Relaxed structures from a DFT study of an O vacancy near the interface of amorphous Al2O3 on amorphous In3GaZn2O8

They can include metastable forms and reference structures, such as a clean host or a free molecule. Learned potentials proposed many of the starting structures, and made any amorphous part.

A periodic cell (Al52Ga10In30O157Zn20, charge +1, net moment 1 μB), relaxed in HSE06:
269
Lattice="11 0 0 0 11 0 0 0 26.1985" pbc="T T T"
O 0.641 10.264 0.078
In 8.498 3.411 0.243
O 7.239 9.093 0.409
In 2.636 3.697 0.576
Zn 3.406 0.376 0.723
O 9.445 5.106 0.929
Zn 6.427 10.721 0.918
In 3.496 7.544 1.062
O 1.336 7.752 1.093
O 5.947 2.974 1.191
Ga 5.777 4.848 1.203
In 9.113 8.936 1.246
O 3.957 5.181 1.38
In 0.266 5.976 1.455
Zn 0.076 2.488 1.586
O 9.209 2.243 1.748
O 3.228 9.745 1.755
O 3.255 2.028 1.93
Zn 1.272 9.752 1.929
O 1.113 4.006 2.275
O 9.451 7.362 2.471
O 0.815 0.825 2.567
Zn 8.55 5.589 2.612
O 6.617 5.74 2.585
O 8.766 10.445 2.606
O 5.713 10.987 2.62
In 5.261 1.999 2.874
O 3.909 7.256 3.117
Zn 4.036 5.177 3.413
Ga 10.277 0.09 3.452
Ga 2.285 1.543 3.494
Zn 8.815 2.67 3.558
O 0.605 6.5 3.615
O 0.195 9.438 3.608
In 4.256 9.465 3.588
O 7.112 1.887 3.97
O 9.438 4.452 4.018
O 4.782 3.555 4.129
Ga 10.201 7.682 4.157
O 6.132 8.864 4.209
O 3.5 0.394 4.309
In 0.644 4.422 4.319
Zn 2.332 7.116 4.321
In 7.237 10.641 4.28
O 9.972 1.427 4.615
In 6.465 6.864 4.589
O 1.738 2.592 4.901
O 2.659 5.272 4.857
O 8.552 7.121 5.061
O 2.939 8.726 5.22
Zn 1.16 9.499 5.36
In 6.296 2.886 5.621
O 6.86 4.99 5.662
O 8.79 10.142 5.677
O 10.855 8.089 5.899
O 6.295 0.47 6.035
Zn 4.281 0.517 6.085
In 8.965 4.968 6.066
In 3.076 3.924 6.284
O 0.111 4.863 6.282
O 5.143 6.914 6.252
In 9.165 1.028 6.52
Zn 1.159 1.59 6.544
O 4.492 2.422 6.591
O 8.095 2.933 6.748
In 8.888 8.38 6.893
O 1.127 10.656 6.861
Zn 0.378 6.569 7.086
In 3.896 8.247 7.125
Zn 5.849 5.472 7.312
O 10.587 2.077 7.483
O 4.29 10.279 7.62
O 9.359 6.387 7.664
O 2.116 2.81 7.777
O 1.797 7.754 7.86
O 7.158 8.721 7.996
In 6.435 10.739 8.027
O 4.152 4.715 8.088
Ga 0.929 9.454 8.211
O 8.357 0.551 8.429
In 4.003 2.524 8.704
O 10.182 9.098 8.769
O 5.944 1.706 8.924
In 7.763 2.768 8.851
O 6.806 4.814 8.91
In 0.346 2.997 9.13
O 4.369 8.015 9.229
Zn 8.616 5.582 9.266
O 9.41 3.825 9.729
Zn 2.257 7.507 9.818
O 1.817 9.637 9.827
In 6.54 8.139 9.895
In 3.95 10.087 9.858
O 3.279 1.05 9.986
In 4.79 5.213 10.05
In 9.235 0.1 10.237
O 6.062 10.171 10.192
O 10.871 1.29 10.334
Ga 10.131 8.049 10.337
O 1.778 3.766 10.397
O 8.483 7.19 10.418
O 0.508 6.914 10.637
Zn 1.524 0.428 10.658
O 4.586 3.262 10.71
Zn 5.928 1.653 10.93
O 7.939 1.686 10.907
O 3.182 6.316 11.057
O 5.981 6.501 11.145
O 9.819 9.511 11.518
Ga 2.953 2.805 11.561
In 1.388 5.331 11.848
In 9.181 2.989 11.886
O 3.704 9.532 12.013
Zn 7.836 6.413 12.163
O 2.081 1.34 12.302
In 4.455 7.483 12.288
O 10.813 4.012 12.435
O 7.927 4.555 12.636
O 5.325 1.226 12.697
O 6.202 8.546 12.716
O 2.872 4.125 12.843
Zn 5.503 10.337 12.785
O 10.005 1.418 13.302
Ga 9.9 8.973 13.304
O 8.673 7.593 13.516
Ga 0.824 1.458 13.591
O 0.602 8.394 13.747
In 2.444 9.453 13.653
O 0.872 5.677 14.018
O 3.391 7.536 14.009
Ga 5.892 2.045 14.207
Al 10.933 4.231 14.158
O 5.667 3.888 14.276
Al 7.51 4.216 14.312
Zn 3.84 4.485 14.357
O 7.696 2.418 14.474
In 7.105 8.517 14.589
O 1.329 10.966 14.554
O 0.906 2.891 14.743
O 6.347 10.462 14.677
O 9.41 9.947 14.824
Al 0.728 7.097 14.952
O 9.433 4.497 15.058
In 9.14 1.094 15.21
O 7.269 5.693 15.389
O 3.042 9.389 15.731
Al 3.62 7.636 15.845
O 5.242 1.578 15.931
O 4.036 5.77 15.902
O 10.189 7.261 15.87
Al 8.961 5.971 15.971
O 5.609 7.679 15.951
O 1.905 6.884 16.218
Al 1.792 10.535 16.248
Al 6.147 0.075 16.287
O 2.989 3.529 16.278
Al 9.748 8.969 16.296
Al 5.75 5.852 16.402
Al 1.198 2.651 16.496
O 8.062 8.483 16.622
O 10.367 2.079 16.706
Al 2.37 5.197 16.68
O 7.822 0.421 16.793
O 2.02 1.148 16.879
Al 4.529 2.883 16.937
O 0.269 9.729 16.936
O 0.632 4.319 17.071
O 5.72 4.19 17.248
Al 9.771 3.6 17.42
O 5.493 9.867 17.397
Al 6.519 8.284 17.477
O 8.89 5.184 17.563
O 8.034 2.914 17.848
O 3.842 7.77 17.846
O 6.612 6.41 17.98
Al 7.258 4.484 18.125
O 2.567 10.28 18.225
Al 7.913 1.255 18.337
Al 4.062 9.425 18.305
O 4.175 2.044 18.43
O 2.541 5.318 18.429
Al 2.52 1.149 18.687
Al 0.822 9.631 18.666
O 1.409 2.582 18.818
Al 2.696 6.976 18.919
Al 1.114 4.389 19.069
O 6.458 0.66 19.174
O 10.18 3.521 19.235
O 1.321 8.014 19.163
O 6.792 8.562 19.234
O 10.152 9.108 19.285
O 9.319 0.919 19.365
Al 10.877 1.875 19.547
O 0.053 5.759 19.517
O 0.754 0.21 19.582
Al 7.212 6.847 19.679
Al 5.029 1.578 19.926
O 7.486 4.757 19.902
Al 10.665 7.461 19.918
Al 9.43 5.078 19.99
O 8.918 6.84 20.017
O 4.506 9.404 20.113
Al 6.367 10.031 20.249
Al 9.499 10.392 20.252
O 3.326 0.912 20.383
O 3.469 6.789 20.491
O 1.925 4.324 20.861
O 5.948 6.437 20.888
O 5.824 2.895 20.961
O 7.967 10.242 21.021
Al 4.824 7.821 21.208
O 0.442 1.933 21.285
Al 6.12 4.697 21.311
O 5.538 0.388 21.37
Al 3.765 10.523 21.448
Al 0.941 0.208 21.466
Al 2.975 5.537 21.62
O 0.136 7.457 21.632
O 2.075 9.831 21.569
O 9.731 4.781 21.738
O 10.393 10.443 21.755
O 6.164 8.818 21.908
Al 1.405 3.138 22.046
Al 6.457 1.705 22.192
O 4.414 4.71 22.345
Al 1.68 8.168 22.393
O 8.13 2.207 22.615
Al 0.163 5.808 22.553
O 3.671 8.199 22.564
Al 7.575 9.542 22.58
O 1.932 6.353 22.757
O 2.809 2.457 22.92
Al 8.704 3.915 22.864
O 7.103 4.787 22.877
O 0.698 4.108 23.266
O 3.908 10.915 23.275
O 1.017 0.448 23.442
O 8.966 8.889 23.44
Al 10.445 10.011 23.446
O 7.076 0.033 23.533
Al 4.19 3.369 23.497
O 5.521 2.171 23.649
Al 2.634 0.95 23.831
O 0.702 8.8 23.844
Al 8.364 1.243 24.146
O 10.311 6.061 24.078
Al 4.116 8.055 24.219
Al 5.396 10.944 24.244
Al 6.641 5.661 24.359
O 9.8 0.323 24.53
O 9.305 3.653 24.48
Al 9.39 7.456 24.471
O 5.271 6.755 24.676
O 5.408 9.226 24.674
O 7.71 7.006 24.819
Al 0.005 4.202 24.879
Al 0.497 0.802 25.304
O 4.158 3.43 25.263
O 2.796 8.228 25.306
O 2.355 1.122 25.513
O 7.457 1.859 25.494
Al 6.424 8.044 25.486
Al 5.736 2.487 25.63
Al 0.998 8.585 25.638
O 6.655 4.559 25.717
O 0.196 2.501 25.796
O 5.183 0.687 25.864
O 10.169 8.129 25.878
O 1.197 4.984 25.96

A periodic cell (Al52Ga10In30O157Zn20), relaxed in HSE06:
269
Lattice="11 0 0 0 11 0 0 0 26.1985" pbc="T T T"
O 0.344 10.048 0.212
In 8.386 3.452 0.347
O 7.507 9.42 0.287
In 2.636 3.769 0.666
Zn 6.923 0.186 0.833
Zn 3.567 0.344 0.765
O 9.368 5.117 0.983
In 3.867 7.61 1.002
O 1.454 7.683 1.103
In 9.385 9.087 1.075
O 5.993 3.005 1.196
Ga 5.789 4.894 1.182
O 3.981 5.19 1.422
In 0.207 6.027 1.381
Zn 0.114 2.423 1.613
O 9.237 2.23 1.735
O 3.275 9.732 1.802
O 3.295 2.039 1.915
Zn 1.357 9.575 1.955
O 1.104 3.994 2.271
O 9.507 7.48 2.385
O 5.886 0.051 2.47
O 0.883 0.807 2.58
O 6.622 5.74 2.609
Zn 8.557 5.716 2.649
O 8.873 10.489 2.579
In 5.291 2 2.876
O 4.025 7.253 3.163
Zn 4.093 5.198 3.438
Ga 10.355 0.098 3.469
Ga 2.345 1.546 3.479
Zn 8.881 2.701 3.55
O 0.612 6.518 3.597
O 0.258 9.435 3.626
In 4.325 9.479 3.581
O 7.168 1.941 3.959
O 9.462 4.492 4.005
Ga 10.221 7.726 4.102
O 4.784 3.548 4.152
Zn 2.367 7.135 4.226
O 6.173 8.931 4.25
In 7.306 10.686 4.186
O 3.658 0.457 4.254
In 0.67 4.455 4.303
O 10.037 1.458 4.617
In 6.432 6.897 4.556
O 1.784 2.591 4.89
O 2.671 5.295 4.856
O 8.554 7.136 4.982
O 2.963 8.745 5.192
Zn 1.181 9.479 5.385
In 6.331 2.909 5.611
O 8.837 10.165 5.627
O 6.868 5.018 5.653
O 10.846 8.093 5.885
O 6.381 0.508 6.017
In 8.975 4.998 6.035
Zn 4.363 0.534 6.062
In 3.114 3.908 6.242
O 0.12 4.864 6.276
O 5.17 6.942 6.258
In 9.161 1.052 6.491
Zn 1.169 1.599 6.522
O 4.536 2.428 6.603
O 8.127 2.97 6.746
In 8.886 8.396 6.83
O 1.176 10.662 6.862
Zn 0.392 6.579 7.053
In 3.899 8.269 7.097
Zn 5.864 5.485 7.303
O 10.607 2.042 7.493
O 9.355 6.415 7.632
O 4.329 10.296 7.594
O 2.136 2.822 7.757
O 1.799 7.773 7.847
O 7.188 8.739 7.973
In 6.461 10.755 8.009
O 4.171 4.723 8.08
Ga 0.939 9.476 8.217
O 8.374 0.57 8.409
In 4.017 2.536 8.699
In 7.782 2.78 8.843
O 10.193 9.143 8.786
O 5.963 1.717 8.931
O 6.822 4.828 8.906
In 0.369 3.004 9.112
Zn 8.638 5.595 9.24
O 4.376 8.029 9.204
O 9.433 3.839 9.711
Zn 2.271 7.517 9.801
O 1.839 9.647 9.827
In 3.973 10.094 9.848
In 6.554 8.14 9.861
O 3.3 1.053 9.974
In 4.805 5.221 10.04
In 9.273 0.098 10.199
O 6.081 10.168 10.174
O 10.895 1.303 10.337
Ga 10.141 8.064 10.335
O 1.795 3.779 10.389
O 8.497 7.197 10.404
O 0.519 6.926 10.624
Zn 1.55 0.442 10.659
O 4.598 3.272 10.71
Zn 5.951 1.659 10.93
O 7.967 1.684 10.891
O 3.194 6.329 11.045
O 5.989 6.521 11.13
O 9.829 9.521 11.521
Ga 2.965 2.83 11.567
In 1.396 5.347 11.841
In 9.2 2.987 11.877
O 3.711 9.54 12.016
Zn 7.843 6.421 12.15
O 2.1 1.359 12.303
In 4.461 7.49 12.289
O 10.83 4.01 12.422
O 7.932 4.556 12.613
O 5.347 1.227 12.694
O 6.202 8.547 12.733
O 2.886 4.153 12.842
Zn 5.506 10.338 12.803
O 10.018 1.421 13.304
Ga 9.902 8.98 13.306
O 8.673 7.6 13.507
Ga 0.837 1.46 13.593
In 2.452 9.453 13.664
O 0.605 8.404 13.752
O 0.858 5.695 13.993
O 3.396 7.535 14.012
Al 10.942 4.235 14.146
Ga 5.898 2.046 14.213
O 5.671 3.889 14.257
Al 7.514 4.222 14.293
Zn 3.841 4.483 14.378
O 7.703 2.423 14.465
In 7.106 8.514 14.603
O 1.348 10.976 14.565
O 0.928 2.903 14.731
O 6.348 10.465 14.688
O 9.412 9.947 14.829
O 9.431 4.507 15.023
Al 0.724 7.1 14.952
In 9.136 1.09 15.209
O 7.269 5.702 15.371
O 3.036 9.381 15.738
O 5.245 1.578 15.935
O 4.037 5.771 15.916
O 10.183 7.264 15.867
Al 3.618 7.63 15.858
Al 8.961 5.964 15.96
O 5.605 7.681 15.957
O 1.9 6.871 16.213
Al 6.146 0.072 16.304
O 3.002 3.529 16.279
Al 9.746 8.973 16.31
Al 1.801 10.538 16.272
Al 5.756 5.857 16.404
Al 1.205 2.65 16.487
O 8.057 8.492 16.626
O 10.371 2.076 16.676
Al 2.364 5.19 16.7
O 7.825 0.419 16.797
O 2.033 1.157 16.889
O 0.267 9.736 16.944
Al 4.535 2.879 16.953
O 0.638 4.31 17.052
O 5.73 4.187 17.232
Al 9.773 3.58 17.417
O 5.48 9.858 17.398
O 8.886 5.164 17.541
Al 6.517 8.283 17.494
O 8.035 2.9 17.851
O 3.821 7.765 17.861
O 6.611 6.414 17.971
Al 7.256 4.471 18.126
O 2.561 10.285 18.226
Al 4.054 9.421 18.327
Al 7.909 1.242 18.353
O 2.526 5.309 18.448
O 4.194 2.053 18.451
Al 2.536 1.159 18.714
Al 0.808 9.641 18.686
O 1.411 2.576 18.839
Al 2.674 6.971 18.94
Al 1.095 4.377 19.097
O 6.456 0.637 19.169
O 10.191 3.506 19.206
O 1.303 8.019 19.167
O 6.781 8.555 19.248
O 10.129 9.108 19.281
O 9.312 0.905 19.383
O 0.032 5.766 19.474
O 0.745 0.202 19.612
Al 10.877 1.861 19.575
Al 7.192 6.827 19.694
O 7.477 4.775 19.885
Al 10.643 7.458 19.916
Al 5.059 1.585 19.964
Al 9.416 5.062 19.962
O 8.905 6.83 20.019
O 4.489 9.404 20.121
Al 6.353 10.023 20.283
Al 9.47 10.373 20.275
O 3.34 0.922 20.395
O 3.413 6.782 20.523
O 1.85 4.319 20.905
O 5.914 6.429 20.888
O 5.866 2.894 20.98
O 7.951 10.215 21.065
Al 4.786 7.807 21.239
O 0.42 1.917 21.308
O 5.554 0.414 21.38
Al 6.11 4.69 21.361
Al 0.908 0.195 21.528
Al 3.767 10.53 21.464
O 9.788 4.675 21.646
O 0.108 7.462 21.633
O 2.066 9.844 21.581
Al 2.915 5.53 21.657
O 10.366 10.397 21.777
O 6.111 8.838 21.92
Al 1.361 3.12 22.097
Al 6.483 1.73 22.28
O 4.348 4.651 22.286
Al 1.665 8.17 22.409
Al 0.05 5.792 22.539
O 3.61 8.209 22.562
Al 7.498 9.57 22.645
O 8.135 2.32 22.689
O 1.832 6.322 22.8
O 7.127 4.88 22.904
O 2.752 2.453 23.03
Al 8.791 4.131 23.007
O 0.603 4.074 23.322
O 3.961 10.932 23.275
O 1.009 0.454 23.436
Al 10.342 9.91 23.446
O 7.039 0.107 23.546
Al 4.14 3.415 23.546
O 8.866 8.836 23.5
O 5.565 2.362 23.693
O 9.733 5.901 23.776
Al 2.638 0.881 23.878
O 0.681 8.805 23.861
Al 8.477 1.417 24.209
Al 4.117 7.933 24.2
Al 5.402 10.818 24.307
Al 6.505 5.724 24.362
O 4.97 6.447 24.354
O 9.791 0.265 24.542
Al 9.15 7.349 24.51
O 9.344 3.362 24.587
O 5.433 9.102 24.684
Al 0.088 3.798 24.959
O 7.477 7.061 25.045
Al 0.508 0.565 25.33
O 4.046 3.363 25.328
O 2.796 8.195 25.282
O 2.329 0.631 25.546
O 7.469 1.749 25.645
Al 5.699 2.503 25.603
Al 1.03 8.416 25.627
O 6.607 4.524 25.67
O 5.182 0.709 25.826
O 0.383 2.273 25.845
O 10.249 7.768 25.812
O 1.073 4.876 25.949
Al 6.377 8.213 25.908

A periodic cell (Al52Ga10In30O157Zn20), relaxed in HSE06:
269
Lattice="11 0 0 0 11 0 0 0 26.1985" pbc="T T T"
O 0.291 10.064 0.198
O 7.469 9.429 0.296
In 8.098 3.484 0.506
In 2.666 3.84 0.676
Zn 6.881 0.228 0.811
Zn 3.542 0.367 0.76
Ga 5.798 5.966 0.966
O 6.055 2.848 1.08
O 9.248 5.095 1.083
In 3.339 7.531 1.109
O 1.226 7.727 1.137
In 9.334 9.07 1.102
O 3.965 5.365 1.353
In 0.08 5.982 1.431
Zn 0.064 2.457 1.583
O 9.201 2.242 1.728
O 3.221 9.704 1.737
O 3.294 2.057 1.912
Zn 1.288 9.766 1.946
O 1.091 3.998 2.26
O 9.471 7.472 2.425
O 5.829 0.045 2.481
O 0.863 0.816 2.566
O 8.858 10.485 2.6
In 5.354 2.068 2.798
Zn 8.461 5.721 2.751
O 6.502 5.845 2.758
O 3.951 7.353 3.091
Zn 4.291 5.2 3.36
Ga 10.331 0.102 3.499
Ga 2.344 1.562 3.47
In 4.311 9.506 3.543
Zn 8.909 2.705 3.559
O 0.62 6.521 3.617
O 0.257 9.457 3.646
O 7.192 1.934 3.954
O 9.465 4.498 4.041
O 4.816 3.521 4.146
Ga 10.243 7.742 4.125
In 7.284 10.699 4.196
O 3.537 0.385 4.286
In 0.702 4.463 4.3
Zn 2.392 7.107 4.294
O 6.141 8.957 4.286
O 10.06 1.473 4.636
In 6.491 6.957 4.666
O 2.769 5.27 4.769
O 1.788 2.607 4.88
O 8.592 7.157 5.033
O 2.982 8.717 5.221
Zn 1.223 9.499 5.385
In 6.343 2.895 5.608
O 8.835 10.176 5.635
O 6.899 5.015 5.691
O 10.879 8.114 5.905
Zn 4.346 0.533 6.049
O 6.364 0.518 6.018
In 9.009 4.974 6.076
In 3.132 3.922 6.222
O 0.176 4.879 6.276
O 5.176 6.934 6.298
In 9.178 1.05 6.508
Zn 1.181 1.613 6.519
O 4.535 2.428 6.594
O 8.135 2.955 6.758
In 8.929 8.415 6.87
O 1.175 10.675 6.872
Zn 0.413 6.59 7.069
In 3.912 8.278 7.122
Zn 5.88 5.462 7.325
O 10.617 2.07 7.485
O 4.332 10.307 7.606
O 2.145 2.842 7.746
O 9.389 6.403 7.655
O 1.817 7.775 7.868
O 7.201 8.742 7.98
In 6.462 10.76 8.009
O 4.181 4.72 8.087
Ga 0.951 9.477 8.22
O 8.382 0.564 8.422
In 4.019 2.537 8.691
O 10.204 9.125 8.782
O 5.964 1.717 8.931
In 7.785 2.777 8.857
O 6.836 4.817 8.93
In 0.377 3.003 9.118
O 4.388 8.04 9.227
Zn 8.649 5.59 9.258
O 9.441 3.834 9.726
Zn 2.273 7.519 9.821
O 1.841 9.648 9.835
In 6.56 8.148 9.873
In 3.977 10.105 9.857
O 3.291 1.063 9.978
In 4.807 5.215 10.051
In 9.26 0.103 10.226
O 6.089 10.178 10.18
O 10.891 1.298 10.333
Ga 10.147 8.059 10.341
O 1.794 3.775 10.398
O 8.5 7.197 10.411
O 0.523 6.924 10.643
Zn 1.543 0.436 10.666
O 4.6 3.267 10.712
Zn 5.946 1.66 10.934
O 7.961 1.689 10.904
O 3.196 6.321 11.052
O 5.996 6.516 11.134
O 9.828 9.517 11.524
Ga 2.966 2.814 11.564
In 9.203 2.986 11.89
In 1.397 5.336 11.857
O 3.712 9.536 12.016
Zn 7.842 6.413 12.156
O 2.096 1.35 12.307
In 4.467 7.486 12.288
O 10.83 4.005 12.448
O 7.94 4.553 12.634
O 5.34 1.224 12.698
O 6.207 8.549 12.726
O 2.885 4.136 12.845
Zn 5.501 10.336 12.805
O 10.018 1.411 13.308
Ga 9.898 8.969 13.309
O 8.669 7.59 13.513
Ga 0.839 1.453 13.603
In 2.446 9.438 13.657
O 0.599 8.388 13.75
O 0.864 5.68 14.014
O 3.393 7.52 14.004
Ga 5.893 2.032 14.224
Al 10.945 4.222 14.175
O 5.666 3.876 14.264
Al 7.503 4.208 14.306
Zn 3.834 4.467 14.382
O 7.699 2.41 14.471
In 7.101 8.511 14.603
O 1.343 10.957 14.557
O 6.335 10.457 14.691
O 0.928 2.885 14.75
O 9.399 9.935 14.829
Al 0.719 7.093 14.96
O 9.437 4.483 15.071
In 9.138 1.081 15.214
O 7.264 5.684 15.381
O 3.043 9.37 15.725
O 5.237 1.567 15.945
O 4.027 5.76 15.911
O 10.178 7.255 15.871
Al 3.616 7.62 15.851
Al 8.951 5.963 15.976
O 5.601 7.667 15.952
O 1.898 6.873 16.218
Al 6.138 0.06 16.309
O 2.993 3.522 16.293
Al 9.739 8.963 16.31
Al 1.807 10.523 16.261
Al 5.743 5.843 16.404
Al 1.207 2.641 16.515
O 8.052 8.47 16.627
O 10.37 2.064 16.69
Al 2.354 5.186 16.699
O 7.82 0.405 16.793
O 2.039 1.139 16.878
O 0.268 9.722 16.925
Al 4.521 2.864 16.967
O 0.625 4.32 17.036
O 5.712 4.176 17.238
Al 9.76 3.588 17.384
O 5.479 9.839 17.4
Al 6.511 8.263 17.494
O 8.873 5.171 17.56
O 8.024 2.898 17.826
O 3.822 7.744 17.86
O 6.593 6.4 17.974
Al 7.241 4.463 18.124
O 2.565 10.26 18.21
Al 7.896 1.244 18.341
Al 4.054 9.399 18.326
O 4.178 2.038 18.465
O 2.512 5.303 18.451
Al 2.514 1.138 18.708
Al 0.806 9.627 18.661
O 1.401 2.582 18.79
Al 2.665 6.965 18.939
Al 1.069 4.378 19.081
O 6.442 0.635 19.154
O 10.181 3.506 19.182
O 1.289 8.008 19.154
O 6.766 8.538 19.25
O 10.119 9.106 19.256
O 9.307 0.9 19.357
O 0.765 0.216 19.545
Al 10.863 1.863 19.532
O 0.009 5.766 19.456
Al 7.167 6.809 19.704
O 7.458 4.757 19.884
Al 9.397 5.055 19.942
Al 10.624 7.453 19.902
Al 5.048 1.577 19.977
O 8.883 6.825 20.025
O 4.477 9.377 20.123
Al 9.444 10.368 20.245
Al 6.33 10.015 20.265
O 3.293 0.914 20.404
O 3.386 6.787 20.535
O 1.805 4.319 20.905
O 5.888 6.399 20.895
O 5.867 2.85 21.011
O 7.927 10.222 21.036
O 0.422 1.911 21.264
Al 4.773 7.787 21.267
Al 0.937 0.193 21.443
O 5.512 0.384 21.354
Al 6.09 4.647 21.36
Al 3.756 10.518 21.448
O 2.058 9.809 21.54
O 9.778 4.657 21.628
Al 2.895 5.514 21.646
O 0.104 7.444 21.616
O 10.386 10.417 21.707
O 6.104 8.803 21.941
Al 1.333 3.107 22.096
Al 6.475 1.649 22.345
O 4.317 4.621 22.262
Al 1.649 8.154 22.385
Al 0.05 5.767 22.512
O 3.585 8.182 22.603
Al 7.497 9.58 22.619
O 8.133 2.3 22.703
O 1.82 6.303 22.802
O 7.109 4.852 22.9
O 2.726 2.433 23.021
Al 8.778 4.141 22.996
O 0.574 4.053 23.334
O 3.919 10.884 23.264
O 0.988 0.417 23.393
O 8.928 8.925 23.427
Al 10.4 10.014 23.399
O 6.894 0.027 23.507
Al 4.111 3.407 23.545
O 5.54 2.376 23.705
O 9.741 5.912 23.744
Al 2.611 0.858 23.857
O 0.679 8.811 23.851
Al 4.037 7.821 24.239
Al 8.624 1.627 24.282
Al 6.499 5.735 24.327
O 4.909 6.356 24.345
Al 5.335 10.688 24.31
Al 9.166 7.413 24.375
O 9.811 0.335 24.527
O 9.304 3.392 24.612
O 7.461 7.176 24.767
O 5.263 9.01 24.857
Al 0.047 3.83 24.983
Al 0.489 0.587 25.34
O 3.994 3.321 25.327
O 2.707 8.028 25.356
O 2.298 0.59 25.525
O 7.455 1.729 25.586
Al 5.62 2.394 25.594
Al 0.898 8.416 25.619
O 5.132 0.628 25.796
O 0.389 2.295 25.832
O 6.624 4.801 25.815
O 10.149 7.795 25.776
Al 6.458 8.169 25.855
O 1.02 4.919 25.979
